Relaxed surfaces of Sr2CuSi (R3m)

Miller indices refer to the conventional cell with roughly a = 4.3 Å, c = 24.4 Å. A slab's termination, or an adsorbate's site, needn't be the most stable one. Unless it was free, the lattice is the bulk crystal's, which may come from another functional.

A (0001) slab (1 Cu, 1 Si and 2 Sr atoms), relaxed in RPBE:
4
Lattice="4.2281 0 0 -2.114 3.6616 0 0 0 19.6571" pbc="T T F"
Sr 0 0 7.763
Cu 2.114 1.221 9.831
Si 0 2.441 9.828
Sr 0 0 11.897

A (0001) slab with F added as an adsorbate (3 Cu, 1 F, 3 Si and 6 Sr atoms), relaxed in RPBE with the first 9 atoms held:
13
Lattice="0 7.3233 0 -6.3421 3.6616 0 0 0 19.6571" pbc="T T F"
Sr 0 0 6.513
Sr -2.114 3.662 6.513
Sr -4.228 7.323 6.513
Cu -2.114 1.221 8.581
Si -4.228 2.441 8.578
Si 0 2.441 8.578
Cu -4.228 4.882 8.581
Cu 0 4.882 8.581
Si -2.114 6.103 8.578
Sr -0.134 0.077 10.724
Sr -2.114 3.507 10.725
Sr -4.094 7.401 10.725
F -2.114 1.22 11.761

A (0001) slab with F added as an adsorbate (3 Cu, 1 F, 3 Si and 6 Sr atoms), relaxed in RPBE with the first 9 atoms held:
13
Lattice="0 7.3233 0 -6.3421 3.6616 0 0 0 19.6571" pbc="T T F"
Sr 0 0 6.513
Sr -2.114 3.662 6.513
Sr -4.228 7.323 6.513
Cu -2.114 1.221 8.581
Si -4.228 2.441 8.578
Si 0 2.441 8.578
Cu -4.228 4.882 8.581
Cu 0 4.882 8.581
Si -2.114 6.103 8.578
Sr -6.191 3.575 10.743
Sr -2.265 3.575 10.743
Sr -4.228 7.497 10.743
F -4.228 2.441 11.899
